Relaxed structures from a DFT study of a neutral Be atom on Ga's site in clean GaN(0001)-2×2 with Ga adatoms

They can include metastable forms and reference structures, such as a clean host or a free molecule. Learned potentials proposed many of the starting structures, and made any amorphous part.

A slab (B3BeF9Ga62H9N60, net moment 1 μB), relaxed in r2SCAN+rVV10 with the first 45 atoms held:
144
Lattice="11.0051 0 0 -5.5026 9.5307 0 0 0 27.5" pbc="T T F"
F 0.544 0.077 6
F 2.546 1.078 6
F 7.915 2.021 6
F 6.047 3.254 6
F 8.049 4.255 6
F 2.412 5.198 6
F 0.545 6.431 6
F 2.546 7.432 6
F -3.091 8.375 6
B 1.834 0 6.457
B 7.337 3.177 6.457
B 1.834 6.354 6.457
H 7.337 0 6.987
H -0.917 1.588 6.987
H 4.586 1.588 6.987
H 1.834 3.177 6.987
H -0.917 4.765 6.987
H 4.585 4.765 6.987
H -3.668 6.354 6.987
H -0.917 7.942 6.987
H 4.585 7.942 6.987
N 1.834 0 7.997
N 7.337 0 7.997
N -0.917 1.588 7.997
N 4.586 1.588 7.997
N 1.834 3.177 7.997
N 7.337 3.177 7.997
N -0.917 4.765 7.997
N 4.585 4.765 7.997
N -3.668 6.354 7.997
N 1.834 6.354 7.997
N -0.917 7.942 7.997
N 4.585 7.942 7.997
Ga 3.668 0 8.635
Ga 9.171 0 8.635
Ga 0.917 1.588 8.635
Ga 6.42 1.588 8.635
Ga -1.834 3.177 8.635
Ga 3.668 3.177 8.635
Ga 0.917 4.765 8.635
Ga 6.42 4.765 8.635
Ga -1.834 6.354 8.635
Ga 3.668 6.354 8.635
Ga -4.585 7.942 8.635
Ga 0.917 7.942 8.635
N 3.675 0 10.579
N 9.171 0.001 10.57
N 0.914 1.595 10.575
N 6.417 1.583 10.579
N -1.828 3.177 10.579
N 3.668 3.178 10.571
N 0.915 4.76 10.579
N 6.416 4.771 10.575
N -1.834 6.354 10.57
N 3.674 6.353 10.579
N 0.914 7.947 10.575
N 6.417 7.936 10.579
Ga 1.833 0.002 11.212
Ga -0.914 1.59 11.23
Ga 4.586 1.587 11.229
Ga 1.831 3.175 11.23
Ga 7.335 3.18 11.212
Ga -0.916 4.764 11.229
Ga 4.589 4.767 11.231
Ga 1.832 6.357 11.215
Ga 7.334 6.351 11.23
Ga -0.913 7.943 11.229
Ga 4.586 7.941 11.229
Ga 1.831 9.527 11.229
N 1.83 0.005 13.16
N -0.912 1.587 13.17
N 4.585 1.59 13.168
N 1.832 3.172 13.172
N 7.334 3.183 13.16
N -0.917 4.767 13.169
N 4.591 4.764 13.172
N 7.336 6.349 13.17
N 1.83 6.36 13.164
N -0.91 7.941 13.169
N 4.584 7.943 13.169
N 1.832 9.524 13.169
Ga 9.168 0.002 13.812
Ga 0.917 1.586 13.834
Ga 6.425 1.589 13.804
Ga 3.667 3.178 13.812
Ga 9.168 3.175 13.805
Ga 0.921 4.768 13.807
Ga 6.422 4.764 13.834
Ga -1.834 6.358 13.812
Ga 3.664 6.352 13.807
Ga -4.583 7.944 13.805
Ga 0.917 7.942 13.841
Ga -1.837 9.527 13.804
N 9.166 0.005 15.745
N 6.429 1.588 15.736
N 9.168 3.173 15.74
N 0.924 4.767 15.745
N 3.664 6.349 15.745
N -1.836 6.361 15.746
N -4.58 7.943 15.74
N -1.838 9.523 15.736
N 0.917 1.587 15.803
N 3.665 3.182 15.75
N 6.421 4.765 15.803
N 0.915 7.945 15.809
Ga 7.35 0.031 16.424
Ga 4.591 1.578 16.384
Ga 10.055 1.589 16.41
Ga 7.352 3.146 16.414
Ga 1.843 3.202 16.405
Ga -0.919 4.766 16.388
Ga 4.56 4.77 16.404
Ga 1.847 6.332 16.419
Ga -3.652 6.382 16.41
Ga -0.951 7.946 16.424
Ga 4.585 7.944 16.388
Ga -3.65 9.502 16.414
N 4.595 1.571 18.26
N -0.909 4.765 18.258
N 4.581 7.935 18.258
N 7.349 0.04 18.393
N 10.057 1.588 18.381
N 1.848 3.196 18.395
N 7.361 3.155 18.378
N 4.562 4.762 18.394
N 1.844 6.337 18.389
N -3.652 6.38 18.381
N -0.957 7.952 18.393
N -3.662 9.499 18.378
Ga 0.911 1.576 18.696
Ga 6.434 4.765 18.696
Ga 0.907 7.959 18.702
Ga 3.703 3.118 19
Ga -1.815 3.202 19.131
Ga 0.889 4.775 19.148
Ga -1.815 6.334 19.131
Ga 3.674 6.383 19.148
Ga 6.389 7.939 19.131
Ga 3.676 9.504 19.131
Ga 3.643 0.017 19.219
Ga 6.418 1.618 19.22
Be 4.661 1.456 20.505
Ga -0.93 4.764 20.791
Ga 4.592 7.952 20.791

A slab (B3BeF9Ga62H9N60, net moment 1 μB), relaxed in r2SCAN+rVV10 with the first 45 atoms held:
144
Lattice="11.0051 0 0 -5.5026 9.5307 0 0 0 27.5" pbc="T T F"
F 0.544 0.077 6
F 2.546 1.078 6
F 7.915 2.021 6
F 6.047 3.254 6
F 8.049 4.255 6
F 2.412 5.198 6
F 0.545 6.431 6
F 2.546 7.432 6
F -3.091 8.375 6
B 1.834 0 6.457
B 7.337 3.177 6.457
B 1.834 6.354 6.457
H 7.337 0 6.987
H -0.917 1.588 6.987
H 4.586 1.588 6.987
H 1.834 3.177 6.987
H -0.917 4.765 6.987
H 4.585 4.765 6.987
H -3.668 6.354 6.987
H -0.917 7.942 6.987
H 4.585 7.942 6.987
N 1.834 0 7.997
N 7.337 0 7.997
N -0.917 1.588 7.997
N 4.586 1.588 7.997
N 1.834 3.177 7.997
N 7.337 3.177 7.997
N -0.917 4.765 7.997
N 4.585 4.765 7.997
N -3.668 6.354 7.997
N 1.834 6.354 7.997
N -0.917 7.942 7.997
N 4.585 7.942 7.997
Ga 3.668 0 8.635
Ga 9.171 0 8.635
Ga 0.917 1.588 8.635
Ga 6.42 1.588 8.635
Ga -1.834 3.177 8.635
Ga 3.668 3.177 8.635
Ga 0.917 4.765 8.635
Ga 6.42 4.765 8.635
Ga -1.834 6.354 8.635
Ga 3.668 6.354 8.635
Ga -4.585 7.942 8.635
Ga 0.917 7.942 8.635
N 3.674 -0.001 10.579
N 9.17 0.001 10.571
N 0.914 1.593 10.575
N 6.418 1.583 10.579
N -1.829 3.176 10.579
N 3.668 3.177 10.57
N 0.914 4.759 10.578
N 6.417 4.77 10.575
N -1.834 6.355 10.571
N 3.675 6.354 10.578
N 0.913 7.949 10.576
N 6.418 7.937 10.579
Ga 1.834 0.002 11.215
Ga -0.914 1.59 11.23
Ga 4.587 1.586 11.228
Ga 1.831 3.174 11.228
Ga 7.335 3.178 11.215
Ga -0.917 4.764 11.229
Ga 4.59 4.767 11.228
Ga 1.833 6.357 11.211
Ga 7.334 6.351 11.23
Ga -0.915 7.944 11.232
Ga 4.587 7.942 11.229
Ga 1.831 9.529 11.232
N 1.834 0.005 13.165
N -0.912 1.588 13.17
N 4.586 1.588 13.166
N 1.832 3.171 13.168
N 7.333 3.18 13.165
N -0.919 4.766 13.168
N 4.592 4.764 13.168
N 7.335 6.348 13.17
N 1.831 6.36 13.158
N -0.914 7.943 13.173
N 4.586 7.945 13.168
N 1.832 9.528 13.173
Ga 3.667 0.002 13.814
Ga 9.17 0.003 13.813
Ga 0.917 1.586 13.834
Ga 6.419 1.59 13.814
Ga 3.669 3.177 13.803
Ga 9.168 3.174 13.809
Ga 0.92 4.767 13.8
Ga 6.422 4.764 13.834
Ga -1.837 6.356 13.813
Ga 3.665 6.352 13.8
Ga -4.581 7.943 13.809
Ga 0.918 7.941 13.833
N 9.17 0.007 15.746
N 3.667 3.179 15.733
N 9.167 3.169 15.745
N 0.922 4.767 15.735
N 3.664 6.35 15.735
N -1.839 6.358 15.747
N -4.577 7.942 15.745
N 3.669 0.002 15.755
N 0.917 1.586 15.801
N 6.418 1.589 15.755
N 6.422 4.765 15.801
N 0.917 7.942 15.796
Ga 7.353 0.023 16.413
Ga 4.585 1.59 16.417
Ga 10.06 1.588 16.422
Ga 7.354 3.15 16.419
Ga 1.844 3.204 16.394
Ga -0.916 4.764 16.389
Ga 4.557 4.771 16.393
Ga 1.848 6.33 16.408
Ga -3.654 6.378 16.422
Ga -0.945 7.94 16.413
Ga 4.586 7.941 16.389
Ga -3.654 9.502 16.419
N 4.503 1.732 18.322
N -0.891 4.756 18.256
N 4.58 7.915 18.256
N 7.336 0.043 18.378
N -0.919 1.59 18.393
N 1.969 3.197 18.377
N 7.352 3.155 18.39
N 4.501 4.659 18.377
N 1.846 6.334 18.374
N -3.669 6.356 18.394
N -0.954 7.965 18.378
N -3.657 9.507 18.39
Be 3.672 3.171 18.528
Ga 0.959 1.622 18.685
Ga 6.37 4.746 18.685
Ga 0.913 7.949 18.702
Ga 3.671 0.077 19.13
Ga 6.351 1.624 19.13
Ga -1.815 3.2 19.145
Ga 0.942 4.738 19.113
Ga -1.813 6.328 19.131
Ga 3.68 6.318 19.113
Ga 6.391 7.938 19.145
Ga 3.68 9.5 19.131
Ga -0.869 4.764 20.771
Ga 4.562 7.9 20.771
Ga 4.74 1.32 21.011

A slab (B3BeF9Ga62H9N60, net moment 1 μB), relaxed in r2SCAN+rVV10 with the first 45 atoms held:
144
Lattice="11.0051 0 0 -5.5026 9.5307 0 0 0 27.5" pbc="T T F"
F 0.544 0.077 6
F 2.546 1.078 6
F 7.915 2.021 6
F 6.047 3.254 6
F 8.049 4.255 6
F 2.412 5.198 6
F 0.545 6.431 6
F 2.546 7.432 6
F -3.091 8.375 6
B 1.834 0 6.457
B 7.337 3.177 6.457
B 1.834 6.354 6.457
H 7.337 0 6.987
H -0.917 1.588 6.987
H 4.586 1.588 6.987
H 1.834 3.177 6.987
H -0.917 4.765 6.987
H 4.585 4.765 6.987
H -3.668 6.354 6.987
H -0.917 7.942 6.987
H 4.585 7.942 6.987
N 1.834 0 7.997
N 7.337 0 7.997
N -0.917 1.588 7.997
N 4.586 1.588 7.997
N 1.834 3.177 7.997
N 7.337 3.177 7.997
N -0.917 4.765 7.997
N 4.585 4.765 7.997
N -3.668 6.354 7.997
N 1.834 6.354 7.997
N -0.917 7.942 7.997
N 4.585 7.942 7.997
Ga 3.668 0 8.635
Ga 9.171 0 8.635
Ga 0.917 1.588 8.635
Ga 6.42 1.588 8.635
Ga -1.834 3.177 8.635
Ga 3.668 3.177 8.635
Ga 0.917 4.765 8.635
Ga 6.42 4.765 8.635
Ga -1.834 6.354 8.635
Ga 3.668 6.354 8.635
Ga -4.585 7.942 8.635
Ga 0.917 7.942 8.635
N 3.677 0 10.578
N 0.914 1.595 10.573
N 6.417 1.583 10.581
N -1.829 3.179 10.577
N 3.67 3.177 10.57
N 0.914 4.761 10.578
N 6.416 4.771 10.577
N -1.835 6.355 10.572
N 3.674 6.352 10.581
N 0.913 7.948 10.576
N 6.416 7.935 10.577
N 3.667 9.529 10.569
Ga 1.834 0.001 11.208
Ga -0.916 1.59 11.223
Ga 4.586 1.587 11.232
Ga 1.833 3.176 11.226
Ga 7.336 3.18 11.215
Ga -0.916 4.764 11.229
Ga 4.589 4.766 11.233
Ga 1.832 6.356 11.216
Ga 7.334 6.352 11.231
Ga -0.913 7.944 11.232
Ga 4.586 7.941 11.229
Ga 1.832 9.527 11.231
N 1.833 0.002 13.151
N -0.917 1.587 13.157
N 4.583 1.59 13.176
N 1.836 3.175 13.163
N 7.335 3.184 13.165
N -0.917 4.766 13.169
N 4.59 4.762 13.177
N 7.335 6.349 13.173
N 1.83 6.36 13.165
N -0.912 7.943 13.175
N 4.584 7.944 13.169
N 1.833 9.524 13.174
Ga 9.174 0.006 13.814
Ga 0.915 1.587 13.812
Ga 6.426 1.59 13.803
Ga 3.662 3.178 13.819
Ga 9.173 3.171 13.809
Ga 0.921 4.764 13.809
Ga 6.422 4.765 13.837
Ga -1.835 6.355 13.811
Ga 3.665 6.353 13.807
Ga -4.582 7.948 13.807
Ga 0.918 7.941 13.84
Ga -1.844 9.527 13.81
N 9.175 0.011 15.746
N 0.91 1.588 15.746
N 6.433 1.589 15.744
N -1.829 3.167 15.742
N 0.924 4.758 15.744
N 3.665 6.347 15.745
N -1.836 6.362 15.747
N -4.58 7.951 15.741
N 3.658 3.176 15.766
N 6.422 4.769 15.809
N 0.917 7.941 15.813
N -1.849 9.526 15.753
Ga 1.816 0.005 16.427
Ga 7.365 0.024 16.412
Ga -0.918 1.589 16.442
Ga 4.596 1.578 16.359
Ga 1.812 3.171 16.423
Ga 7.366 3.155 16.407
Ga -0.917 4.764 16.388
Ga 4.558 4.769 16.404
Ga 1.848 6.318 16.419
Ga -3.653 6.395 16.414
Ga -0.95 7.943 16.413
Ga 4.585 7.944 16.388
N 4.607 1.576 18.271
N -0.915 4.777 18.257
N 4.579 7.93 18.256
N 7.373 0.03 18.387
N 1.75 0.111 18.374
N -0.795 1.59 18.38
N 1.759 3.065 18.385
N 7.381 3.165 18.379
N 4.551 4.74 18.404
N 1.84 6.311 18.387
N -3.66 6.407 18.383
N -0.959 7.972 18.401
Be 0.897 1.585 18.569
Ga 6.437 4.78 18.698
Ga 0.923 7.942 18.698
Ga 3.599 3.111 18.906
Ga 3.562 0.049 19.013
Ga 9.26 0.026 19.105
Ga 6.451 1.611 19.108
Ga -1.738 3.155 19.108
Ga 0.892 4.7 19.124
Ga -1.824 6.331 19.146
Ga -4.616 8.015 19.113
Ga 3.67 6.384 19.156
Ga 4.661 1.441 20.782
Ga -0.919 4.749 20.784
Ga 4.589 7.967 20.784

A slab (B3BeF9Ga62H9N60, net moment 1 μB), relaxed in r2SCAN+rVV10 with the first 45 atoms held:
144
Lattice="11.0051 0 0 -5.5026 9.5307 0 0 0 27.5" pbc="T T F"
F 0.544 0.077 6
F 2.546 1.078 6
F 7.915 2.021 6
F 6.047 3.254 6
F 8.049 4.255 6
F 2.412 5.198 6
F 0.545 6.431 6
F 2.546 7.432 6
F -3.091 8.375 6
B 1.834 0 6.457
B 7.337 3.177 6.457
B 1.834 6.354 6.457
H 7.337 0 6.987
H -0.917 1.588 6.987
H 4.586 1.588 6.987
H 1.834 3.177 6.987
H -0.917 4.765 6.987
H 4.585 4.765 6.987
H -3.668 6.354 6.987
H -0.917 7.942 6.987
H 4.585 7.942 6.987
N 1.834 0 7.997
N 7.337 0 7.997
N -0.917 1.588 7.997
N 4.586 1.588 7.997
N 1.834 3.177 7.997
N 7.337 3.177 7.997
N -0.917 4.765 7.997
N 4.585 4.765 7.997
N -3.668 6.354 7.997
N 1.834 6.354 7.997
N -0.917 7.942 7.997
N 4.585 7.942 7.997
Ga 3.668 0 8.635
Ga 9.171 0 8.635
Ga 0.917 1.588 8.635
Ga 6.42 1.588 8.635
Ga -1.834 3.177 8.635
Ga 3.668 3.177 8.635
Ga 0.917 4.765 8.635
Ga 6.42 4.765 8.635
Ga -1.834 6.354 8.635
Ga 3.668 6.354 8.635
Ga -4.585 7.942 8.635
Ga 0.917 7.942 8.635
N 3.675 0 10.575
N 9.168 0 10.571
N 0.916 1.595 10.578
N 6.417 1.582 10.575
N -1.83 3.177 10.579
N 3.668 3.178 10.567
N 0.916 4.757 10.581
N 6.415 4.769 10.578
N -1.833 6.356 10.571
N 3.676 6.351 10.581
N 0.913 7.949 10.577
N 6.418 7.939 10.58
Ga 1.839 0.003 11.217
Ga 7.33 0.002 11.234
Ga -0.914 1.589 11.224
Ga 4.586 1.588 11.224
Ga 1.838 3.173 11.235
Ga 7.331 3.174 11.217
Ga -0.916 4.764 11.225
Ga 4.586 4.76 11.235
Ga 1.832 6.357 11.21
Ga 7.334 6.351 11.224
Ga -0.915 7.949 11.234
Ga 4.586 7.941 11.225
N 4.585 1.59 13.147
N 1.842 0.008 13.166
N 7.327 0.001 13.176
N -0.915 1.587 13.165
N 1.845 3.169 13.18
N 7.326 3.174 13.166
N -0.917 4.767 13.167
N 4.587 4.752 13.18
N 1.831 6.359 13.16
N 7.337 6.351 13.165
N 4.584 7.943 13.166
N -0.914 7.952 13.176
Ga 3.681 0.023 13.841
Ga 9.162 0.003 13.802
Ga 0.915 1.586 13.82
Ga 6.394 1.589 13.841
Ga 9.162 3.175 13.795
Ga 0.924 4.763 13.796
Ga 6.423 4.766 13.82
Ga 3.667 6.347 13.796
Ga -1.832 6.363 13.802
Ga -4.579 7.948 13.794
Ga 0.918 7.941 13.828
Ga 3.684 3.15 13.853
N 9.147 0.004 15.739
N 9.15 3.174 15.732
N 0.931 4.751 15.736
N 3.673 6.335 15.736
N -1.826 6.377 15.739
N -4.573 7.959 15.732
N 3.723 0.094 15.773
N 0.901 1.588 15.791
N 6.311 1.589 15.773
N 3.724 3.081 15.794
N 6.428 4.779 15.791
N 0.922 7.933 15.8
Be 4.597 1.569 16.338
Ga 7.307 0.054 16.374
Ga 10.041 1.589 16.386
Ga 7.31 3.127 16.362
Ga 1.88 3.177 16.355
Ga 4.562 4.726 16.355
Ga -0.919 4.766 16.368
Ga 1.854 6.318 16.393
Ga -3.646 6.395 16.386
Ga 4.585 7.944 16.368
Ga -0.949 7.994 16.374
Ga -3.612 9.528 16.361
N 4.607 1.549 18.123
N -0.907 4.765 18.244
N 4.581 7.934 18.244
N 7.363 3.171 18.347
N -3.676 9.505 18.346
N 7.35 0.026 18.369
N 10.045 1.587 18.366
N 1.844 3.189 18.369
N 4.57 4.763 18.369
N 1.852 6.323 18.372
N -3.646 6.391 18.366
N -0.947 7.943 18.368
Ga 0.895 1.58 18.656
Ga 6.438 4.781 18.656
Ga 0.92 7.938 18.657
Ga 3.715 3.098 18.804
Ga 3.655 0.038 18.983
Ga 6.392 1.619 18.984
Ga -1.817 3.204 19.112
Ga 0.893 4.767 19.126
Ga -1.813 6.331 19.114
Ga 3.679 6.376 19.126
Ga 6.387 7.941 19.112
Ga 3.678 9.501 19.114
Ga 4.672 1.433 20.737
Ga -0.923 4.763 20.776
Ga 4.589 7.947 20.776

A slab (B3BeF9Ga62H9N60, net moment 1 μB), relaxed in r2SCAN+rVV10 with the first 45 atoms held:
144
Lattice="11.0051 0 0 -5.5026 9.5307 0 0 0 27.5" pbc="T T F"
F 0.544 0.077 6
F 2.546 1.078 6
F 7.915 2.021 6
F 6.047 3.254 6
F 8.049 4.255 6
F 2.412 5.198 6
F 0.545 6.431 6
F 2.546 7.432 6
F -3.091 8.375 6
B 1.834 0 6.457
B 7.337 3.177 6.457
B 1.834 6.354 6.457
H 7.337 0 6.987
H -0.917 1.588 6.987
H 4.586 1.588 6.987
H 1.834 3.177 6.987
H -0.917 4.765 6.987
H 4.585 4.765 6.987
H -3.668 6.354 6.987
H -0.917 7.942 6.987
H 4.585 7.942 6.987
N 1.834 0 7.997
N 7.337 0 7.997
N -0.917 1.588 7.997
N 4.586 1.588 7.997
N 1.834 3.177 7.997
N 7.337 3.177 7.997
N -0.917 4.765 7.997
N 4.585 4.765 7.997
N -3.668 6.354 7.997
N 1.834 6.354 7.997
N -0.917 7.942 7.997
N 4.585 7.942 7.997
Ga 3.668 0 8.635
Ga 9.171 0 8.635
Ga 0.917 1.588 8.635
Ga 6.42 1.588 8.635
Ga -1.834 3.177 8.635
Ga 3.668 3.177 8.635
Ga 0.917 4.765 8.635
Ga 6.42 4.765 8.635
Ga -1.834 6.354 8.635
Ga 3.668 6.354 8.635
Ga -4.585 7.942 8.635
Ga 0.917 7.942 8.635
N 3.674 0.001 10.582
N 9.17 0.002 10.571
N 0.914 1.594 10.571
N 6.415 1.582 10.581
N -1.827 3.177 10.58
N 3.668 3.177 10.567
N 0.916 4.759 10.574
N 6.413 4.771 10.577
N -1.834 6.353 10.571
N 3.673 6.351 10.581
N 0.915 7.946 10.576
N 6.419 7.938 10.58
Ga 1.83 0.008 11.217
Ga -0.908 1.591 11.232
Ga 4.582 1.593 11.234
Ga 1.832 3.174 11.227
Ga 7.335 3.18 11.209
Ga -0.91 4.764 11.23
Ga 4.585 4.762 11.235
Ga 1.83 6.351 11.217
Ga 7.335 6.351 11.227
Ga -0.913 7.944 11.226
Ga 4.585 7.94 11.223
Ga 1.83 9.527 11.228
N 1.827 0.016 13.167
N -0.903 1.59 13.174
N 4.578 1.598 13.177
N 1.833 3.17 13.152
N 7.332 3.183 13.158
N -0.906 4.766 13.168
N 4.583 4.756 13.18
N 7.337 6.349 13.169
N 1.827 6.35 13.167
N -0.91 7.939 13.168
N 4.584 7.944 13.162
N 1.831 9.524 13.172
Ga 9.174 0.006 13.799
Ga 6.419 1.592 13.796
Ga -1.835 3.179 13.791
Ga 3.638 3.179 13.85
Ga 0.934 4.744 13.841
Ga 6.415 4.765 13.825
Ga -1.829 6.349 13.803
Ga 3.663 6.354 13.796
Ga -4.582 7.949 13.794
Ga 0.92 7.933 13.833
Ga -1.838 9.526 13.791
Ga 0.929 1.612 13.871
N 9.174 0.016 15.735
N 6.411 1.592 15.74
N 9.16 3.179 15.724
N -1.822 6.342 15.739
N 3.667 6.358 15.732
N -4.576 7.955 15.73
N -1.833 9.516 15.731
N 0.964 1.682 15.837
N 3.552 3.179 15.791
N 0.984 4.659 15.767
N 6.406 4.77 15.799
N 0.926 7.922 15.808
Ga 4.548 1.605 16.326
Be 1.835 3.21 16.33
Ga 1.839 0.017 16.359
Ga 7.355 0.024 16.387
Ga -0.921 1.612 16.368
Ga 7.355 3.16 16.38
Ga -0.86 4.738 16.362
Ga 4.52 4.752 16.36
Ga 1.847 6.263 16.389
Ga -3.645 6.389 16.388
Ga -0.945 7.932 16.389
Ga 4.586 7.947 16.369
N 1.839 3.232 18.241
N -0.92 4.779 18.239
N 4.581 7.95 18.244
N 4.597 1.575 18.251
N 10.047 1.603 18.349
N -3.673 9.522 18.344
N 7.348 0.039 18.375
N 7.356 3.177 18.36
N 4.566 4.78 18.374
N 1.854 6.335 18.368
N -3.649 6.401 18.367
N -0.949 7.953 18.376
Ga 0.915 1.638 18.547
Ga 6.431 4.793 18.66
Ga 0.922 7.943 18.659
Ga 3.641 3.155 18.795
Ga 3.629 0.009 19.057
Ga 6.427 1.626 19.064
Ga -1.808 3.211 19.123
Ga 0.9 4.752 19.061
Ga -1.818 6.327 19.128
Ga 3.672 6.397 19.131
Ga 6.386 7.96 19.11
Ga 3.696 9.527 19.11
Ga 4.652 1.461 20.768
Ga -0.87 4.764 20.769
Ga 4.59 7.964 20.777

A slab (B3BeF9Ga62H9N60, net moment 1 μB), relaxed in r2SCAN+rVV10 with the first 45 atoms held:
144
Lattice="11.0051 0 0 -5.5026 9.5307 0 0 0 27.5" pbc="T T F"
F 0.544 0.077 6
F 2.546 1.078 6
F 7.915 2.021 6
F 6.047 3.254 6
F 8.049 4.255 6
F 2.412 5.198 6
F 0.545 6.431 6
F 2.546 7.432 6
F -3.091 8.375 6
B 1.834 0 6.457
B 7.337 3.177 6.457
B 1.834 6.354 6.457
H 7.337 0 6.987
H -0.917 1.588 6.987
H 4.586 1.588 6.987
H 1.834 3.177 6.987
H -0.917 4.765 6.987
H 4.585 4.765 6.987
H -3.668 6.354 6.987
H -0.917 7.942 6.987
H 4.585 7.942 6.987
N 1.834 0 7.997
N 7.337 0 7.997
N -0.917 1.588 7.997
N 4.586 1.588 7.997
N 1.834 3.177 7.997
N 7.337 3.177 7.997
N -0.917 4.765 7.997
N 4.585 4.765 7.997
N -3.668 6.354 7.997
N 1.834 6.354 7.997
N -0.917 7.942 7.997
N 4.585 7.942 7.997
Ga 3.668 0 8.635
Ga 9.171 0 8.635
Ga 0.917 1.588 8.635
Ga 6.42 1.588 8.635
Ga -1.834 3.177 8.635
Ga 3.668 3.177 8.635
Ga 0.917 4.765 8.635
Ga 6.42 4.765 8.635
Ga -1.834 6.354 8.635
Ga 3.668 6.354 8.635
Ga -4.585 7.942 8.635
Ga 0.917 7.942 8.635
N 3.677 0.009 10.582
N 9.17 0.001 10.571
N 0.921 1.602 10.578
N 6.407 1.585 10.582
N -1.827 3.177 10.577
N 3.668 3.177 10.553
N 0.923 4.752 10.582
N 6.406 4.768 10.578
N 3.677 6.343 10.582
N -1.834 6.355 10.571
N 0.913 7.949 10.574
N 6.417 7.935 10.577
Ga 1.834 0.004 11.201
Ga 7.328 0.004 11.221
Ga -0.905 1.591 11.22
Ga 7.333 3.18 11.201
Ga -0.907 4.763 11.218
Ga 7.329 6.344 11.219
Ga 1.834 6.355 11.202
Ga 4.582 7.933 11.218
Ga -0.916 7.952 11.221
Ga 4.571 1.614 11.265
Ga 1.862 3.174 11.267
Ga 4.573 4.74 11.267
N 1.827 0 13.152
N 7.324 0.01 13.167
N -0.894 1.588 13.165
N 4.528 1.689 13.202
N 1.949 3.172 13.205
N 7.341 3.183 13.152
N 4.532 4.664 13.205
N -0.898 4.766 13.16
N 7.325 6.334 13.164
N 1.827 6.366 13.152
N 4.575 7.926 13.16
N -0.919 7.958 13.167
Ga 9.17 0.001 13.777
Ga 3.668 0.053 13.763
Ga 0.962 1.619 13.791
Ga 6.374 1.615 13.763
Ga -1.831 3.177 13.769
Be 3.668 3.178 13.78
Ga 0.966 4.737 13.765
Ga 6.371 4.741 13.79
Ga 3.668 6.298 13.765
Ga -1.834 6.355 13.777
Ga 0.916 7.944 13.804
Ga 6.418 7.94 13.769
N 3.668 3.178 15.626
N 9.167 0.003 15.723
N 6.429 1.592 15.723
N -1.833 3.177 15.716
N 0.922 4.769 15.719
N -1.834 6.359 15.723
N 3.663 6.352 15.719
N 6.419 7.941 15.716
N -1.842 9.524 15.722
N 0.911 1.587 15.786
N 6.424 4.771 15.786
N 0.917 7.943 15.794
Ga 4.572 1.61 16.265
Ga 1.874 3.202 16.294
Ga 7.358 3.159 16.348
Ga 4.544 4.744 16.293
Ga -0.91 4.766 16.346
Ga 4.581 7.937 16.346
Ga -3.663 9.503 16.349
Ga 7.352 0.029 16.361
Ga 10.051 1.59 16.361
Ga 1.852 6.322 16.368
Ga -3.651 6.387 16.36
Ga -0.95 7.944 16.361
N 4.594 1.573 18.216
N -0.913 4.771 18.229
N 4.578 7.942 18.229
N 10.043 1.593 18.349
N 1.846 3.201 18.339
N 7.361 3.175 18.34
N 4.559 4.768 18.338
N -3.65 6.396 18.349
N -3.678 9.509 18.34
N 7.347 0.034 18.36
N 1.848 6.331 18.354
N -0.952 7.949 18.36
Ga 0.895 1.594 18.618
Ga 6.426 4.788 18.619
Ga 0.916 7.943 18.641
Ga 3.686 3.148 18.857
Ga 3.633 0.011 19.027
Ga 6.425 1.625 19.017
Ga -1.812 3.209 19.103
Ga 0.888 4.776 19.1
Ga -1.822 6.328 19.103
Ga 3.674 6.385 19.099
Ga 6.38 7.94 19.102
Ga 3.685 9.508 19.104
Ga 4.679 1.427 20.752
Ga -0.915 4.768 20.766
Ga 4.582 7.941 20.766
